Relaxed surfaces of K2HgSb2Cd (P-6m2)

Miller indices refer to the conventional cell with roughly a = 4.8 Å, c = 10.2 Å. A slab's termination, or an adsorbate's site, needn't be the most stable one. Unless it was free, the lattice is the bulk crystal's, which may come from another functional.

A (0001) slab (4 Cd, 4 Hg, 8 K and 8 Sb atoms), relaxed in r2SCAN+rVV10 with the first 14 atoms held:
24
Lattice="4.8158 0 0 0 8.3413 0 0 0 35.528" pbc="T T F"
K 0 0 12.745
K 2.408 4.171 12.745
Cd 2.408 1.39 15.255
Sb 0 2.78 15.255
Cd 0 5.561 15.255
Sb 2.408 6.951 15.255
K 0 0 17.764
K 2.408 4.171 17.764
Sb 2.408 1.39 20.247
Hg 0 2.78 20.247
Sb 0 5.561 20.247
Hg 2.408 6.951 20.247
K 0 0 22.729
K 2.408 4.171 22.729
K 0 8.311 8.128
Sb 2.408 1.396 10.18
Sb 0 5.561 10.21
Hg 0 2.815 10.305
Hg 2.408 6.924 10.466
Cd 0 5.589 25.116
Sb 2.408 6.945 25.119
Cd 2.408 1.346 25.351
Sb 0 2.784 25.402
K 2.408 4.297 27.426

A (0001) slab (2 Cd, 2 Hg, 4 K and 4 Sb atoms), relaxed in r2SCAN+rVV10 with the first 6 atoms held:
12
Lattice="4.8158 0 0 -2.4079 4.1706 0 0 0 33.0453" pbc="T T F"
Cd 2.408 1.39 12.772
Sb 0 2.78 12.772
K 0 0 15.281
Sb 2.408 1.39 17.764
Hg 0 2.78 17.764
K 0 0 20.247
Hg 0 2.78 7.602
Sb 2.408 1.39 7.816
K 0 0 10.189
Cd 2.408 1.39 22.666
Sb 0 2.78 22.93
K 0 0 25.266

A (11-24) slab (7 Cd, 7 Hg, 14 K and 14 Sb atoms), relaxed in r2SCAN+rVV10:
42
Lattice="8.3413 0 0 0 13.8726 0 0 0 25.9762" pbc="T T F"
Sb 6.842 5.216 7.398
Sb 1.505 12.146 7.357
K 0.1 1.524 7.634
K 8.158 8.484 7.64
Hg 7.361 11.725 8.241
Cd 0.977 4.78 8.254
Cd 5.792 3.6 9.348
Hg 2.475 10.561 9.351
K 4.123 0.002 9.46
K 4.246 6.955 9.453
Sb 5.356 10.434 9.521
Sb 2.958 3.515 9.567
Sb 6.974 1.799 11.125
Sb 1.385 8.698 11.104
Cd 1.418 1.886 11.198
Hg 6.939 8.866 11.177
K 0.046 12.268 11.411
K 8.3 5.359 11.46
Sb 2.803 0.249 12.988
Cd 5.58 0.249 12.988
K 4.172 3.735 13.006
Hg 2.811 7.185 12.988
Sb 5.579 7.185 12.988
K 4.172 10.636 12.97
K 8.3 9.012 14.516
K 0.046 2.103 14.565
Hg 6.939 5.505 14.799
Cd 1.418 12.485 14.778
Sb 1.385 5.673 14.872
Sb 6.974 12.572 14.851
Sb 2.958 10.856 16.41
K 4.123 0.497 16.517
Sb 5.356 3.936 16.455
K 4.246 7.416 16.523
Hg 2.475 3.809 16.625
Cd 5.792 10.771 16.628
Hg 7.361 2.646 17.736
Cd 0.977 9.591 17.722
K 8.158 5.887 18.336
K 0.1 12.847 18.342
Sb 1.505 2.225 18.619
Sb 6.842 9.155 18.578

A (10-11) slab (8 Cd, 8 Hg, 16 K and 16 Sb atoms), relaxed in r2SCAN+rVV10 with the first 18 atoms held:
48
Lattice="9.6316 0 0 2.4079 10.8201 0 0 0 30.9534" pbc="T T F"
Sb 4.816 8.141 13.237
Sb 9.632 8.141 13.237
K 2.408 5.314 13.563
K 7.224 5.314 13.563
Sb 4.816 2.463 13.878
Sb 9.632 2.463 13.878
Cd 2.408 1.927 15.161
Cd 7.224 1.927 15.161
K 2.408 9.896 15.477
K 7.224 9.896 15.477
Hg 4.816 7.069 15.803
Hg 9.632 7.069 15.803
Sb 2.408 6.533 17.085
Sb 7.224 6.533 17.085
K 4.816 3.706 17.411
K 9.632 3.706 17.411
Sb 2.408 0.855 17.727
Sb 7.224 0.855 17.727
K 9.672 2.189 7.943
Hg 4.805 10.015 8.933
Sb 7.497 9.755 9.16
Hg 5.944 1.533 9.265
Sb 11.794 9.773 9.273
K 4.606 6.695 9.64
K 9.725 6.872 9.651
Sb 7.111 3.956 9.848
Sb 2.313 4.026 9.865
Cd 4.626 3.516 11.301
Cd 9.62 3.461 11.265
K 2.385 0.746 11.801
K 7.389 0.573 11.944
Hg 2.445 8.729 11.861
Hg 7.211 8.805 11.9
K 9.572 8.366 18.835
Cd 9.636 0.268 19.044
Cd 4.806 0.26 19.083
K 4.823 8.224 19.071
Hg 2.481 5.706 19.797
Hg 7.213 5.651 19.772
Sb 4.837 5.028 21.086
K 7.157 2.265 21.292
K 2.4 2.443 21.284
Sb 9.675 5.493 21.26
Sb 7.557 10.041 21.71
Sb 11.9 10.329 21.771
Cd 10.027 8.235 21.919
Cd 4.888 9.678 22.018
K 6.937 6.76 23.15

A (11-23) slab (12 Cd, 12 Hg, 24 K and 24 Sb atoms), relaxed in r2SCAN+rVV10 with the first 26 atoms held:
72
Lattice="13.0099 0 0 -5.348 15.8021 0 0 0 27.265" pbc="T T F"
K 3.083 1.043 11.682
K 0.409 8.944 11.682
Sb 12.384 1.256 12.162
Cd 10.602 6.523 12.162
Sb 9.71 9.157 12.162
Cd 7.928 14.424 12.162
K 6.893 6.736 12.642
K 4.219 14.637 12.642
Sb 4.097 4.322 13.137
Hg 3.205 6.955 13.137
Sb 1.423 12.223 13.137
Hg 0.531 14.856 13.137
K 0.409 4.541 13.632
K -2.265 12.442 13.632
Cd 10.602 2.12 14.112
Sb 9.71 4.754 14.112
Cd 7.928 10.021 14.112
Sb 7.036 12.655 14.112
K 6.893 2.333 14.592
K 4.219 10.234 14.592
Hg 3.205 2.552 15.088
Sb 1.423 7.82 15.088
Hg 0.531 10.453 15.088
Sb -1.251 15.721 15.088
K 0.409 0.138 15.583
K -2.265 8.039 15.583
Sb -1.111 10.051 7.677
K 5.297 2.042 7.839
Sb 1.787 2.174 7.836
K 9.242 7.496 8.596
Cd -0.405 7.682 8.632
K 6.572 15.391 8.708
Cd -3.07 15.506 8.701
Sb 6.752 5.072 8.847
Sb 4.028 12.951 8.794
K 0.229 12.887 9.414
K 2.805 5.293 9.58
Hg 5.499 7.312 9.641
Hg 2.846 15.184 9.642
Cd -2.518 10.633 9.932
Cd 0.243 2.825 10.021
Sb -0.68 5.503 10.237
Sb -3.314 13.361 10.297
K 9.471 3.274 10.719
K 6.781 11.162 10.673
Hg 3.126 11.617 11.012
Hg 5.81 3.742 11.059
Sb 6.621 0.961 11.176
Sb 3.996 8.871 11.241
Sb 7.112 8.142 16.016
Sb 9.871 0.243 16.1
Cd 7.994 5.442 16.215
Cd 5.311 13.301 16.16
K 1.641 13.732 16.528
K 4.319 5.828 16.572
Sb 1.419 3.666 16.93
Sb -1.182 11.543 17
Hg -2.144 14.243 17.275
Hg 0.63 6.438 17.375
Cd 8.288 1.82 17.604
Cd 5.654 9.696 17.642
K 8.38 11.742 17.669
K 10.945 4.108 17.779
Sb 7.078 4.035 18.399
Sb 4.4 11.937 18.377
Hg 1.176 1.501 18.526
K 4.488 1.684 18.521
Hg -1.466 9.34 18.581
K 1.831 9.597 18.615
K 5.817 14.968 19.432
Sb -3.647 14.856 19.479
Sb -0.823 6.964 19.597
